Relaxed point defects in CuGa2AsTe2 (Cm)

Each is one defect in a periodic cell, named by the atoms that it adds and removes. Nearby atoms may have rearranged, and its site needn't be the most stable one. Unless it was free, the lattice is the bulk crystal's, which may come from another functional.

One Te vacancy (As8Cu8Ga16Te15, charge +2), relaxed in r2SCAN+rVV10:
47
Lattice="-2.5392 -8.2678 5.3431 -2.5392 8.2678 5.3431 -11.3223 0 -5.2941" pbc="T T T"
Ga -8.224 -0.001 -3.663
Te -8.174 -2.095 -2.104
Te -8.174 2.093 -2.103
Ga -10.838 -2.078 -1.577
Ga -10.841 2.072 -1.577
Ga -3.63 -0.002 -1.24
As -11.471 -4.133 -0.401
As -4.519 -2.104 -0.419
As -11.433 -0.003 -0.421
As -4.519 2.102 -0.424
As -11.471 4.128 -0.4
Cu -13.752 -4.136 0.079
Cu -6.809 -2.089 0.087
Cu -13.713 -0.003 0.053
Cu -6.807 2.087 0.088
Cu -13.752 4.131 0.079
Te -14.437 -2.059 1.343
Te -7.514 -0.002 1.338
Te -14.436 2.053 1.342
Te -14.437 -6.205 1.354
Te -7.532 -4.193 1.362
Te -7.529 4.189 1.366
Te -14.436 6.201 1.354
Ga -10.142 -4.13 1.596
Ga -3.176 -2.064 1.613
Ga -10.122 -0.002 1.587
Ga -3.177 2.061 1.609
Ga -10.141 4.129 1.596
Te -3.74 -4.14 3.188
Te -10.728 -2.053 3.186
Te -3.75 0 3.188
Te -10.73 2.05 3.183
Te -3.74 4.131 3.189
Ga -6.35 -4.121 3.723
Ga -13.348 -2.141 3.722
Ga -6.37 -0.001 3.699
Ga -13.349 2.137 3.722
Ga -6.347 4.12 3.727
As -13.954 -0.002 4.782
As -6.965 -2.048 4.899
As -6.966 2.045 4.899
Cu -9.21 -2.383 5.124
Cu -9.213 2.373 5.124
Cu -16.223 -0.002 5.423
Ga -5.702 -2.102 6.938
Ga -5.701 2.095 6.936
Te -6.267 -0.002 8.502

One Te vacancy (As8Cu8Ga16Te15, charge -2), relaxed in r2SCAN+rVV10:
47
Lattice="-2.5392 -8.2678 5.3431 -2.5392 8.2678 5.3431 -11.3223 0 -5.2941" pbc="T T T"
Cu -11.162 -0.001 -5.215
Te -8.119 -1.983 -2.153
Te -8.111 1.969 -2.16
Ga -10.737 -2.075 -1.584
Ga -10.728 2.067 -1.584
As -4.502 -1.939 -0.554
As -4.501 1.934 -0.556
As -11.429 -4.13 -0.395
As -11.422 -0.003 -0.401
As -11.425 4.123 -0.397
Cu -6.773 -2.114 0.046
Cu -6.772 2.115 0.043
Cu -13.735 4.126 0.047
Cu -13.738 -4.13 0.05
Cu -13.73 -0.001 0.071
Te -14.468 -6.187 1.393
Te -7.563 -4.155 1.404
Te -14.459 -2.07 1.381
Te -7.514 0.001 1.355
Te -14.459 2.068 1.383
Te -7.561 4.156 1.405
Te -14.468 6.183 1.389
Ga -3.249 -2.057 1.497
Ga -3.249 2.056 1.497
Ga -10.127 -0.003 1.64
Ga -10.187 -4.19 1.687
Ga -10.186 4.184 1.686
Te -3.814 -4.107 3.178
Te -10.769 -2.05 3.241
Te -3.773 -0.001 3.173
Te -10.771 2.045 3.241
Te -3.813 4.107 3.176
Ga -6.401 -0.002 3.747
Ga -6.465 -4.177 3.835
Ga -13.448 -1.987 3.822
Ga -13.448 1.979 3.827
Ga -6.461 4.174 3.835
As -7.026 -2.034 4.979
As -7.021 2.032 4.977
As -13.933 -0.005 5.142
Cu -9.313 -2.219 5.308
Cu -9.304 2.234 5.293
Ga -11.821 -0.025 6.723
Ga -5.736 -2.008 7.035
Ga -5.735 2.008 7.036
Ga -9.192 -0.006 8.177
Te -6.323 -0.001 8.64

One Te vacancy (As8Cu8Ga16Te15, charge +1, atomic moments summing to 0.5 μB), relaxed in r2SCAN+rVV10:
47
Lattice="-2.5392 -8.2678 5.3431 -2.5392 8.2678 5.3431 -11.3223 0 -5.2941" pbc="T T T"
Ga -8.244 0 -3.657
Te -8.172 -2.09 -2.087
Te -8.175 2.088 -2.086
Ga -10.842 -2.077 -1.566
Ga -10.846 2.073 -1.565
As -4.496 -2.042 -0.48
As -4.498 2.038 -0.484
As -11.465 -4.136 -0.388
As -11.436 -0.003 -0.394
As -11.465 4.134 -0.388
Cu -13.756 -4.142 0.059
Cu -6.766 -2.101 0.087
Cu -13.726 -0.002 0.069
Cu -6.767 2.1 0.089
Cu -13.757 4.135 0.058
Te -7.49 -0.001 1.341
Te -14.443 -6.199 1.371
Te -7.518 -4.18 1.386
Te -14.444 -2.072 1.351
Te -14.445 2.067 1.351
Te -7.517 4.179 1.389
Te -14.442 6.193 1.37
Ga -3.204 2.037 1.549
Ga -10.123 -4.141 1.606
Ga -3.203 -2.046 1.554
Ga -10.094 -0.002 1.603
Ga -10.122 4.137 1.604
Te -3.756 -4.121 3.17
Te -10.697 -2.06 3.207
Te -3.745 -0.002 3.18
Te -10.698 2.056 3.205
Te -3.756 4.114 3.168
Ga -13.325 -2.151 3.714
Ga -6.363 -0.002 3.716
Ga -13.326 2.148 3.714
Ga -6.374 -4.135 3.787
Ga -6.373 4.131 3.791
As -13.904 -0.001 4.773
As -6.952 -2.032 4.939
As -6.953 2.027 4.94
Cu -9.202 -2.345 5.187
Cu -9.203 2.343 5.187
Cu -16.135 -0.002 5.503
Ga -5.713 -2.04 7.005
Ga -5.715 2.032 7.006
Te -6.282 -0.004 8.603
Ga -9.014 -0.003 8.821

One As vacancy (As7Cu8Ga16Te16, charge +3), loosely relaxed in r2SCAN+rVV10:
47
Lattice="-2.5392 -8.2678 5.3431 -2.5392 8.2678 5.3431 -11.3223 0 -5.2941" pbc="T T T"
Te -8.12 -2.077 -2.123
Te -8.12 2.074 -2.123
Ga -10.667 -2.686 -1.979
Ga -10.668 2.68 -1.98
Ga -3.842 -0.001 -1.637
As -4.499 -2.051 -0.46
As -4.499 2.049 -0.459
As -11.462 -4.232 -0.352
As -11.46 4.228 -0.354
Cu -6.772 -2.09 0.048
Cu -6.772 2.085 0.047
Cu -13.756 -4.195 0.059
Cu -13.755 4.193 0.06
Te -7.414 -4.145 1.338
Te -7.441 -0.002 1.308
Te -7.412 4.14 1.337
Te -14.445 -2.145 1.369
Te -14.448 2.142 1.368
Ga -9.982 -4.151 1.564
Ga -3.286 -2.112 1.607
Ga -3.286 2.108 1.608
Ga -9.981 4.146 1.563
Ga -9.779 -0.003 2.3
Te -3.731 -0.002 3.147
Te -3.784 -4.161 3.195
Te -10.744 -2.173 3.237
Te -10.744 2.168 3.236
Te -3.782 4.156 3.196
Ga -6.333 -0.002 3.745
Ga -6.409 -4.133 3.767
Ga -13.393 -2.004 3.754
Ga -13.393 2.001 3.754
Ga -6.408 4.13 3.767
As -7.041 -2.054 4.89
As -7.041 2.05 4.889
As -13.979 -0.002 4.961
Cu -16.257 -0.002 5.341
Cu -9.328 -2.051 5.365
Cu -9.329 2.049 5.363
Cu -2.965 -0.001 5.5
Te -3.207 -6.266 6.604
Te -3.206 6.263 6.606
Te -10.059 -0.001 6.672
Ga -5.755 -2.069 6.918
Ga -5.758 2.065 6.92
Ga -12.648 -0.002 6.951
Te -6.304 -0.003 8.499

One As vacancy (As7Cu8Ga16Te16, charge -3), relaxed in r2SCAN+rVV10:
47
Lattice="-2.5392 -8.2678 5.3431 -2.5392 8.2678 5.3431 -11.3223 0 -5.2941" pbc="T T T"
Te -11.841 -2.066 -3.833
Te -11.844 2.056 -3.832
Te -8.351 -2.018 -2.059
Te -8.352 2.02 -2.06
Ga -3.871 -0.002 -1.644
Ga -11.443 -1.656 -1.021
Ga -11.448 1.653 -1.02
As -4.509 2.085 -0.46
As -11.375 -4.157 -0.422
As -11.382 4.154 -0.422
Cu -13.188 -0.004 -0.265
Cu -6.812 -2.076 0.005
Cu -6.814 2.074 0.005
Cu -13.669 -4.168 0.121
Cu -13.677 4.159 0.117
Cu -13.704 8.265 0.123
Ga -10.174 -0.003 0.841
Te -7.567 -4.164 1.317
Te -14.324 -1.985 1.313
Te -14.326 1.978 1.313
Te -7.574 4.16 1.318
Te -7.457 -0.002 1.353
Ga -3.117 -2.066 1.525
Ga -3.12 2.063 1.525
Ga -10.226 -4.223 1.694
Ga -10.233 4.221 1.695
Te -10.648 -1.979 3.084
Te -10.649 1.977 3.083
Te -3.706 -4.147 3.186
Te -3.71 -0.001 3.164
Te -3.709 4.146 3.184
Ga -6.37 -4.143 3.667
Ga -6.355 -0.002 3.69
Ga -6.372 4.14 3.665
Ga -13.235 -2.063 3.772
Ga -13.234 2.059 3.772
As -6.996 -2.068 4.893
As -13.929 -0.002 4.943
As -6.994 2.065 4.894
As -7.047 6.179 4.883
Cu -9.324 -2.063 5.323
Cu -9.322 2.058 5.317
Te -10.087 -0.001 6.663
Ga -5.639 -2.055 6.902
Ga -5.64 2.052 6.905
Ga -12.719 0.001 7.059
Te -6.27 -0.003 8.545

One As vacancy (As7Cu8Ga16Te16, charge +1), relaxed in r2SCAN+rVV10:
47
Lattice="-2.5392 -8.2678 5.3431 -2.5392 8.2678 5.3431 -11.3223 0 -5.2941" pbc="T T T"
Te -11.781 -1.995 -3.684
Te -8.122 -2.123 -2.097
Te -8.154 1.997 -2.047
Ga -10.684 2.689 -1.929
Ga -3.852 -0.021 -1.609
Ga -10.669 -1.957 -1.17
As -4.445 -2.079 -0.395
As -4.492 2.067 -0.444
As -11.437 4.318 -0.353
As -11.37 -4.175 -0.339
Cu -13.678 -4.215 0.058
Cu -6.736 -2.092 0.058
Cu -6.764 2.064 0.11
Cu -13.73 4.251 0.128
Cu -13.697 8.172 0.077
Ga -10.201 -0.429 1.052
Te -7.486 -4.195 1.276
Te -7.55 -0.035 1.29
Te -0.645 1.991 1.282
Te -7.495 4.155 1.336
Te -14.404 -2.142 1.371
Te -14.434 2.158 1.383
Ga -3.094 -2.065 1.61
Ga -3.271 2.123 1.638
Ga -10.089 4.059 1.649
Ga -10.075 -4.212 1.688
Te -10.692 1.83 2.941
Te -3.849 0.006 3.13
Te -3.753 -4.135 3.193
Te -10.654 -2.087 3.18
Te -3.763 4.186 3.241
Ga -6.397 -4.155 3.685
Ga -6.501 -0.016 3.704
Ga -13.222 2.094 3.74
Ga -6.408 4.132 3.74
Ga -13.268 -1.938 3.751
As -7.045 -2.097 4.886
As -13.955 0.074 4.935
As -7.065 2.058 4.895
Cu -9.394 2.012 5.213
Cu -9.326 -2.04 5.393
Cu -3.011 0.012 5.475
Te -10.069 0.019 6.682
Ga -5.731 -2.072 6.907
Ga -5.751 2.067 6.929
Ga -12.672 -0.062 6.968
Te -6.284 -0.022 8.534

One As vacancy (As7Cu8Ga16Te16, charge -1), relaxed in r2SCAN+rVV10:
47
Lattice="-2.5392 -8.2678 5.3431 -2.5392 8.2678 5.3431 -11.3223 0 -5.2941" pbc="T T T"
Cu -11.162 -0.002 -5.205
Te -11.785 -2.009 -3.727
Te -11.788 2.003 -3.727
Te -8.12 -2.073 -2.085
Te -8.124 2.071 -2.087
Ga -3.836 -0.001 -1.617
Ga -10.719 -2.028 -1.176
Ga -10.723 2.023 -1.173
As -11.397 -4.245 -0.366
As -4.421 -2.082 -0.415
As -4.425 2.078 -0.414
As -11.395 4.243 -0.364
Cu -13.698 -4.25 0.117
Cu -6.705 -2.073 0.057
Cu -6.711 2.07 0.053
Cu -13.697 4.246 0.114
Ga -10.321 -0.003 0.422
Te -7.641 -0.003 1.191
Te -7.539 -4.15 1.298
Te -7.538 4.146 1.3
Te -14.412 -2.146 1.386
Te -14.412 2.142 1.383
Ga -3.085 -2.083 1.611
Ga -3.087 2.079 1.611
Ga -10.153 -4.134 1.688
Ga -10.153 4.13 1.69
Te -10.679 -1.927 3.027
Te -10.68 1.924 3.029
Te -3.903 -0.002 3.094
Te -3.735 -4.161 3.217
Te -3.735 4.157 3.217
Ga -6.593 -0.003 3.631
Ga -6.394 -4.145 3.675
Ga -6.394 4.14 3.676
Ga -13.205 -2.036 3.779
Ga -13.206 2.033 3.776
As -7.072 -2.086 4.876
As -13.945 -0.001 4.939
As -7.073 2.08 4.877
Cu -9.39 -2.058 5.289
Cu -9.391 2.055 5.286
Cu -3.07 -0.003 5.45
Te -10.049 -0.001 6.672
Ga -5.734 -2.068 6.903
Ga -5.735 2.064 6.903
Ga -12.66 0 6.991
Te -6.258 -0.002 8.552

One As vacancy (As7Cu8Ga16Te16, charge -2, atomic moments summing to 0.7 μB), relaxed in r2SCAN+rVV10:
47
Lattice="-2.5392 -8.2678 5.3431 -2.5392 8.2678 5.3431 -11.3223 0 -5.2941" pbc="T T T"
Cu -11.173 -0.001 -5.221
Te -11.851 -2.06 -3.841
Te -11.857 2.062 -3.85
Te -8.356 -2.017 -2.05
Te -8.363 2.011 -2.046
Ga -3.882 -0.001 -1.644
Ga -11.356 -1.698 -1.088
Ga -11.367 1.696 -1.099
As -4.516 -2.084 -0.455
As -4.515 2.081 -0.454
As -11.416 -4.168 -0.397
As -11.415 4.164 -0.403
Cu -13.069 0.002 -0.232
Cu -6.813 -2.08 0.016
Cu -6.814 2.073 0.014
Cu -13.707 -4.169 0.103
Cu -13.705 4.171 0.101
Ga -10.206 -0.022 0.94
Te -7.575 -4.167 1.319
Te -14.293 -1.977 1.295
Te -7.472 -0.004 1.338
Te -14.298 1.98 1.296
Te -7.577 4.157 1.321
Ga -3.137 -2.06 1.536
Ga -3.14 2.062 1.538
Ga -10.225 -4.221 1.709
Ga -10.227 4.212 1.703
Te -10.641 -1.989 3.112
Te -10.643 1.975 3.099
Te -3.718 -4.162 3.165
Te -3.687 0.001 3.185
Te -3.72 4.167 3.166
Ga -6.382 -4.147 3.672
Ga -6.355 -0.002 3.669
Ga -6.384 4.143 3.672
Ga -13.229 -2.063 3.764
Ga -13.227 2.061 3.763
As -7.002 -2.062 4.879
As -13.94 -0.001 4.94
As -6.999 2.059 4.881
Cu -9.316 -2.062 5.349
Cu -9.316 2.053 5.336
Te -10.101 -0.002 6.668
Ga -5.64 -2.03 6.881
Ga -5.641 2.032 6.885
Ga -12.731 0 7.057
Te -6.276 -0.001 8.539

One As vacancy (As7Cu8Ga16Te16, charge -4, atomic moments summing to 0.6 μB), loosely relaxed in r2SCAN+rVV10:
47
Lattice="-2.5392 -8.2678 5.3431 -2.5392 8.2678 5.3431 -11.3223 0 -5.2941" pbc="T T T"
Te -8.326 -2.039 -2.115
Te -8.326 2.037 -2.115
Ga -3.869 -0.002 -1.627
Ga -11.271 1.515 -1.151
Ga -11.274 -1.513 -1.15
As -11.368 -4.055 -0.457
As -11.379 4.053 -0.454
As -4.528 -2.071 -0.432
As -4.527 2.066 -0.433
Cu -13.05 0 -0.139
Cu -6.845 -2.027 0
Cu -6.844 2.019 -0.001
Cu -13.653 -4.138 0.09
Cu -13.666 4.136 0.088
Ga -10.52 -0.002 0.959
Te -7.547 -4.136 1.335
Te -14.315 -1.988 1.337
Te -7.677 -0.004 1.333
Te -14.317 1.986 1.338
Te -7.551 4.129 1.332
Te -14.393 -6.187 1.436
Te -14.392 6.187 1.436
Ga -3.122 -2.04 1.552
Ga -3.123 2.036 1.552
Ga -10.218 -4.19 1.659
Ga -10.223 4.185 1.659
Te -3.725 -4.137 3.18
Te -10.669 -2.032 3.174
Te -10.67 2.026 3.175
Te -3.731 4.134 3.177
Te -3.647 -0.001 3.25
Ga -6.342 -0.002 3.566
Ga -6.39 -4.136 3.705
Ga -6.395 4.132 3.703
Ga -13.258 -2.119 3.813
Ga -13.257 2.114 3.814
As -6.979 -2.039 4.89
As -13.929 -0.002 4.926
As -6.979 2.034 4.89
Cu -9.296 -2.082 5.369
Cu -16.245 0 5.438
Cu -9.296 2.074 5.37
Te -10.07 -0.004 6.677
Ga -5.616 -2.062 6.896
Ga -5.618 2.058 6.897
Ga -12.712 -0.001 7.031
Te -6.279 -0.002 8.525

One Cu vacancy (As8Cu7Ga16Te16, charge -1), loosely relaxed in r2SCAN+rVV10:
47
Lattice="-2.5392 -8.2678 5.3431 -2.5392 8.2678 5.3431 -11.3223 0 -5.2941" pbc="T T T"
Te -11.893 -1.958 -4.009
Te -11.892 1.962 -4.01
Te -8.163 -2.065 -2.139
Te -8.164 2.069 -2.137
Ga -10.829 -2.072 -1.623
Ga -3.802 0.002 -1.621
Ga -10.831 2.077 -1.622
As -11.437 -4.14 -0.42
As -4.477 -2.06 -0.429
As -11.433 0.002 -0.412
As -4.475 2.064 -0.429
As -11.439 4.146 -0.42
Cu -6.778 -2.063 0.024
Cu -6.776 2.068 0.025
Cu -13.731 -4.195 0.1
Cu -13.731 0.003 0.073
Cu -13.737 4.201 0.095
Te -7.514 -4.12 1.343
Te -7.513 0.003 1.333
Te -7.515 4.125 1.343
Te -14.439 -2.089 1.352
Te -14.44 2.097 1.35
Ga -10.136 -4.128 1.609
Ga -3.145 -2.075 1.594
Ga -10.129 0.002 1.611
Ga -3.145 2.079 1.595
Ga -10.137 4.131 1.609
Te -3.752 -4.14 3.187
Te -10.715 -2.058 3.213
Te -3.772 0.002 3.187
Te -10.715 2.062 3.215
Te -3.757 4.144 3.186
Ga -6.386 -4.13 3.738
Ga -6.4 0.001 3.73
Ga -6.389 4.133 3.739
Ga -13.364 -2.017 3.771
Ga -13.364 2.023 3.769
As -7.038 -2.062 4.918
As -7.038 2.065 4.919
As -14.103 0.004 4.961
Cu -9.338 -2.07 5.382
Cu -9.337 2.074 5.384
Te -10.05 0.002 6.688
Ga -12.677 0.003 6.912
Ga -5.73 -2.026 6.951
Ga -5.73 2.029 6.952
Te -6.231 0.001 8.591

One Cu vacancy (As8Cu7Ga16Te16, charge -2, atomic moments summing to 0.5 μB), loosely relaxed in r2SCAN+rVV10:
47
Lattice="-2.5392 -8.2678 5.3431 -2.5392 8.2678 5.3431 -11.3223 0 -5.2941" pbc="T T T"
Te -8.168 -2.076 -2.132
Te -8.168 2.049 -2.117
Ga -10.848 -2.061 -1.644
Ga -3.815 0.01 -1.629
Ga -10.842 2.09 -1.628
As -11.419 -4.127 -0.422
As -4.489 -2.039 -0.425
As -11.434 0.014 -0.408
As -4.477 2.071 -0.427
As -11.447 4.162 -0.42
Cu -6.787 -2.064 0.031
Cu -6.773 2.065 0.038
Cu -13.704 -4.194 0.108
Cu -13.728 0.004 0.072
Cu -13.737 4.208 0.094
Te -14.385 -6.318 1.298
Te -7.503 -4.131 1.341
Te -14.428 -2.091 1.341
Te -7.518 0 1.342
Te -14.44 2.099 1.332
Te -7.517 4.13 1.335
Te -14.416 6.331 1.288
Ga -10.13 -4.144 1.616
Ga -3.131 -2.099 1.589
Ga -10.136 -0.011 1.615
Ga -3.111 2.074 1.589
Ga -10.14 4.13 1.605
Te -3.751 -4.158 3.217
Te -10.73 -2.075 3.22
Te -3.774 -0.014 3.193
Te -10.726 2.056 3.211
Te -3.768 4.13 3.195
Ga -6.384 -4.13 3.741
Ga -6.399 0.012 3.736
Ga -6.401 4.156 3.74
Ga -13.381 -1.992 3.779
Ga -13.384 2.029 3.761
As -7.033 -2.055 4.916
As -7.035 2.082 4.916
As -14.124 0.026 4.982
Cu -9.332 -2.072 5.371
Cu -9.335 2.074 5.366
Te -10.042 0.002 6.663
Ga -12.673 -0.002 6.918
Ga -5.724 -2.03 6.96
Ga -5.738 2.005 6.965
Te -6.24 -0.022 8.633

One Ga vacancy (As8Cu8Ga15Te16, charge -3), loosely relaxed in r2SCAN+rVV10:
47
Lattice="-2.5392 -8.2678 5.3431 -2.5392 8.2678 5.3431 -11.3223 0 -5.2941" pbc="T T T"
Te -8.16 -1.939 -2.202
Te -8.161 1.949 -2.204
Ga -10.679 -2.112 -1.543
Ga -10.681 2.12 -1.542
As -4.513 -2.031 -0.471
As -4.512 2.037 -0.472
As -11.416 -4.165 -0.409
As -11.397 0.004 -0.424
As -11.419 4.172 -0.408
Cu -6.834 -2.083 -0.017
Cu -13.701 0.004 0.049
Cu -6.834 2.092 -0.021
Cu -13.718 -4.15 0.054
Cu -13.721 4.162 0.057
Te -7.548 -4.141 1.321
Te -7.529 0.006 1.323
Te -7.545 4.148 1.321
Te -14.41 -6.221 1.382
Te -14.43 -2.069 1.354
Te -14.43 2.078 1.355
Te -14.412 6.232 1.386
Ga -3.167 -2.059 1.536
Ga -3.165 2.066 1.535
Ga -10.153 0.003 1.644
Ga -10.182 -4.216 1.677
Ga -10.18 4.228 1.676
Te -3.783 -4.121 3.169
Te -10.715 -2.085 3.201
Te -3.774 0.004 3.167
Te -10.715 2.094 3.197
Te -3.782 4.128 3.168
Ga -6.431 -8.266 3.523
Ga -6.451 -4.136 3.714
Ga -6.429 0.004 3.715
Ga -6.45 4.144 3.715
Ga -13.393 -1.937 3.819
Ga -13.391 1.944 3.819
As -7.063 -2.056 4.918
As -7.066 2.063 4.918
As -13.712 0.004 5.211
Cu -9.362 -1.976 5.414
Cu -16.072 0.003 5.378
Cu -9.364 1.984 5.416
Te -10.325 0.003 6.68
Ga -5.717 -2.044 6.928
Ga -5.716 2.053 6.927
Te -6.256 0.004 8.563

One Ga vacancy (As8Cu8Ga15Te16, charge -2, atomic moments summing to 0.7 μB), loosely relaxed in r2SCAN+rVV10:
47
Lattice="-2.5392 -8.2678 5.3431 -2.5392 8.2678 5.3431 -11.3223 0 -5.2941" pbc="T T T"
Te -8.162 -1.945 -2.197
Te -8.168 1.955 -2.2
Ga -3.896 -0.002 -1.808
Ga -10.691 -2.103 -1.544
Ga -10.694 2.114 -1.544
As -4.51 -2.047 -0.472
As -4.509 2.046 -0.474
As -11.42 -4.157 -0.415
As -11.407 0.005 -0.424
As -11.425 4.167 -0.414
Cu -6.831 -2.095 -0.018
Cu -13.708 0.002 0.05
Cu -6.83 2.103 -0.024
Cu -13.72 -4.142 0.051
Cu -13.725 4.159 0.057
Te -7.555 -4.165 1.322
Te -7.52 0.006 1.324
Te -7.554 4.168 1.321
Te -14.41 -6.21 1.381
Te -14.425 -2.067 1.364
Te -14.42 2.077 1.361
Te -14.409 6.228 1.384
Ga -3.162 -2.057 1.539
Ga -3.164 2.065 1.539
Ga -10.152 0.004 1.633
Ga -10.197 -4.215 1.672
Ga -10.196 4.228 1.671
Te -3.774 -4.118 3.167
Te -10.711 -2.082 3.198
Te -3.766 0.003 3.166
Te -10.712 2.092 3.195
Te -3.772 4.125 3.169
Ga -6.433 -4.134 3.706
Ga -6.413 0 3.713
Ga -6.432 4.134 3.706
Ga -13.387 -1.945 3.823
Ga -13.389 1.953 3.823
As -7.056 -2.057 4.919
As -7.055 2.057 4.92
As -13.728 0.004 5.204
Cu -9.355 -1.96 5.418
Cu -16.091 0.007 5.391
Cu -9.355 1.97 5.412
Te -10.368 0.003 6.681
Ga -5.707 -2.046 6.934
Ga -5.702 2.056 6.932
Te -6.254 0.006 8.557

One interstitial Te atom (As8Cu8Ga16Te17, charge -2), loosely relaxed in r2SCAN+rVV10:
49
Lattice="-2.5392 -8.2678 5.3431 -2.5392 8.2678 5.3431 -11.3223 0 -5.2941" pbc="T T T"
Cu -11.234 0.028 -5.225
Te -11.939 -1.993 -3.865
Te -8.271 1.987 -2.262
Te -8.368 -2.032 -2.03
Ga -10.944 2.22 -1.54
Ga -10.901 -1.925 -1.419
Cu -6.649 1.482 -0.356
As -11.5 -4.059 -0.329
As -11.526 0.142 -0.297
As -4.529 -1.983 -0.242
As -11.36 4.237 -0.206
Cu -6.873 -1.95 0.048
Cu -13.794 -4.074 0.055
Cu -13.698 4.238 0.112
Cu -13.799 0.153 0.227
Te -6.274 3.792 0.502
Ga -9.3 2.808 0.829
Te -14.474 -6.135 1.344
Te -7.586 -4.033 1.383
Te -14.466 -2.012 1.355
Te -7.569 0.007 1.491
Te -14.507 2.217 1.485
Ga -3.204 2.149 1.598
Ga -10.195 -4.091 1.693
Ga -3.196 -1.914 1.737
Ga -10.226 0.159 1.757
Te -8.266 4.975 2.115
Te -3.875 -4.022 3.232
Te -10.784 -2.014 3.253
Te -3.731 0.179 3.291
Te -10.82 2.196 3.314
Te -3.76 4.219 3.269
Ga -6.352 8.089 3.63
Ga -6.555 -4.069 3.797
Ga -13.44 -2.102 3.777
Ga -6.324 0.172 3.8
Ga -13.37 2.118 3.89
Ga -6.434 4.251 3.871
As -6.815 -6.361 4.777
As -7.032 -1.867 4.902
As -14.042 -0.006 4.914
As -7.09 2.172 4.973
Cu -9.372 -1.933 5.409
Cu -9.385 2.192 5.418
Te -10.131 0.144 6.674
Ga -5.736 -2.011 6.935
Ga -12.794 -0.116 6.961
Ga -5.783 2.186 6.995
Te -6.274 0.027 8.535

One interstitial Te atom (As8Cu8Ga16Te17, charge -1, atomic moments summing to 0.7 μB), loosely relaxed in r2SCAN+rVV10:
49
Lattice="-2.5392 -8.2678 5.3431 -2.5392 8.2678 5.3431 -11.3223 0 -5.2941" pbc="T T T"
Ga -10.913 2.011 -1.778
Te -8.49 -1.673 -1.612
Ga -3.854 0.027 -1.648
Ga -11.049 -2.07 -1.468
As -11.363 3.99 -0.47
As -4.528 -2.025 -0.44
As -4.655 2.033 -0.449
As -11.509 -4.185 -0.348
As -11.516 0.065 -0.347
Cu -7.184 2.127 0.045
Cu -13.731 8.166 0.031
Cu -13.793 -4.136 0.083
Cu -13.788 0.066 0.145
Cu -13.59 4.084 0.233
Cu -6.743 -1.926 0.3
Ga -9.472 3.137 0.895
Te -6.508 4.272 1.153
Te -7.546 -4.053 1.359
Te -14.407 -2.057 1.37
Te -14.458 6.168 1.408
Te -7.547 0.099 1.522
Te -14.485 2.074 1.485
Ga -10.165 -4.094 1.646
Ga -3.222 -2.021 1.591
Ga -3.256 2.119 1.55
Ga -10.209 0.054 1.719
Te -9.003 5.381 2.135
Te -10.772 -6.224 3.064
Te -3.825 -4.082 3.216
Te -3.692 0.082 3.195
Te -10.785 2.142 3.219
Te -10.699 -2.054 3.268
Te -3.533 4.159 3.301
Ga -6.463 -4.146 3.746
Ga -13.336 -2.172 3.784
Ga -6.264 0.149 3.792
Ga -6.224 4.193 3.775
Ga -13.345 1.99 3.877
As -6.878 -1.952 4.846
As -6.996 2.178 4.938
As -13.973 -0.122 4.979
Cu -9.16 -1.72 5.276
Cu -9.301 2.255 5.29
Te -3.212 -6.269 6.489
Te -9.978 0.231 6.625
Ga -5.677 -2.066 6.939
Ga -12.604 -0.222 6.974
Ga -5.756 2.133 6.999
Te -6.307 -0.01 8.511

One interstitial As atom (As9Cu8Ga16Te16, charge +1), loosely relaxed in r2SCAN+rVV10:
49
Lattice="-2.5392 -8.2678 5.3431 -2.5392 8.2678 5.3431 -11.3223 0 -5.2941" pbc="T T T"
Cu -11.115 -0.014 -5.112
Te -8.213 -2.057 -2.207
Te -8.185 2.117 -2.137
Ga -10.83 -2.043 -1.553
Ga -3.821 0.046 -1.61
Ga -10.825 2.119 -1.641
As -11.472 0.066 -0.464
As -11.466 4.165 -0.462
As -11.445 -4.103 -0.389
As -4.53 -1.97 -0.435
As -4.533 2.064 -0.447
Cu -6.829 -2.129 -0.095
Cu -6.826 2.121 0.031
Cu -13.749 4.167 0.042
Cu -13.723 -4.071 0.107
Cu -13.754 0.046 0.05
Te -7.551 -0.054 1.126
Te -7.538 4.315 1.115
Te -14.47 -6.156 1.333
Te -7.485 -4.14 1.294
Te -14.465 2.111 1.346
Te -14.46 -2.003 1.357
Te -14.448 6.185 1.41
Ga -10.149 0.046 1.534
Ga -10.122 4.192 1.527
Ga -10.099 -4.123 1.598
Ga -3.189 -2.004 1.573
Ga -3.216 2.115 1.562
Te -10.724 -2.002 3.102
Te -10.772 2.114 3.139
Te -3.793 0.064 3.175
Te -3.775 4.181 3.157
Te -3.781 -4.006 3.257
Ga -6.43 -0.225 3.499
Ga -6.393 4.432 3.543
Ga -6.421 -4.191 3.706
Ga -13.348 -2.029 3.736
As -7.466 2.268 3.723
Ga -13.396 2.114 3.754
As -7.049 -2.144 4.861
As -13.959 0.031 4.928
Cu -9.341 -1.893 5.21
Cu -9.327 2.044 5.286
As -7.161 1.094 5.747
Te -10.1 0.027 6.692
Ga -5.743 -1.995 6.921
Ga -12.716 0.059 6.975
Ga -5.663 2.131 7.275
Te -6.242 -0.073 8.744
